Relaxed surfaces of PtSi2 (Pnnm)

Miller indices refer to the conventional cell with roughly a = 5.6 Å, b = 6.1 Å, c = 2.8 Å. A slab's termination, or an adsorbate's site, needn't be the most stable one. Unless it was free, the lattice is the bulk crystal's, which may come from another functional.

A (101) slab with CO added as an adsorbate (1 C, 1 O, 6 Pt and 12 Si atoms), relaxed in RPBE with the first 10 atoms held:
20
Lattice="6.0916 0 0 0 6.3565 0 0 0 20.1551" pbc="T T F"
Si 3.823 1.906 6.122
Si 5.314 5.084 6.122
Pt 6.046 0.988 6.329
Pt 3.091 4.166 6.329
Si 2.237 0.122 6.45
Si 0.809 3.3 6.45
Si 5.325 0.249 8.524
Si 3.812 3.427 8.524
Pt 0 2.566 8.828
Pt 3.046 5.745 8.828
Si 2.297 1.684 9.128
Si 0.752 4.881 9.098
Si 3.821 4.713 10.979
Si 5.261 1.674 11.127
Si 2.169 3.026 11.335
Pt 6.075 3.974 11.292
Si 0.654 6.222 11.448
Pt 2.974 0.711 11.498
C 3.237 0.382 13.357
O 3.367 0.243 14.497

A (101) slab with CO added as an adsorbate (1 C, 1 O, 6 Pt and 12 Si atoms), relaxed in RPBE with the first 10 atoms held:
20
Lattice="6.0916 0 0 0 6.3565 0 0 0 20.1551" pbc="T T F"
Si 3.823 1.906 6.122
Si 5.314 5.084 6.122
Pt 6.046 0.988 6.329
Pt 3.091 4.166 6.329
Si 2.237 0.122 6.45
Si 0.809 3.3 6.45
Si 5.325 0.249 8.524
Si 3.812 3.427 8.524
Pt 0 2.566 8.828
Pt 3.046 5.745 8.828
Si 0.761 4.886 9.141
Si 2.283 1.701 9.168
Si 3.845 5.016 11.149
Si 5.297 1.844 11.175
Pt 0.028 4.169 11.335
Pt 3.014 0.992 11.372
Si 0.786 0.064 11.531
Si 2.262 3.277 11.791
C 2.588 3.472 13.623
O 2.756 3.608 14.759

A (101) slab (6 Pt and 12 Si atoms), relaxed in RPBE with the first 10 atoms held:
18
Lattice="6.0916 0 0 0 6.3565 0 0 0 20.1551" pbc="T T F"
Si 3.823 1.906 6.122
Si 5.314 5.084 6.122
Pt 6.046 0.988 6.329
Pt 3.091 4.166 6.329
Si 2.237 0.122 6.45
Si 0.809 3.3 6.45
Si 5.325 0.249 8.524
Si 3.812 3.427 8.524
Pt 0 2.566 8.828
Pt 3.046 5.745 8.828
Si 2.289 1.706 9.146
Si 0.761 4.883 9.143
Si 5.286 1.761 11.182
Si 3.855 4.941 11.188
Pt 3.006 0.903 11.327
Pt 0.044 4.081 11.324
Si 2.26 3.158 11.549
Si 0.789 6.333 11.545
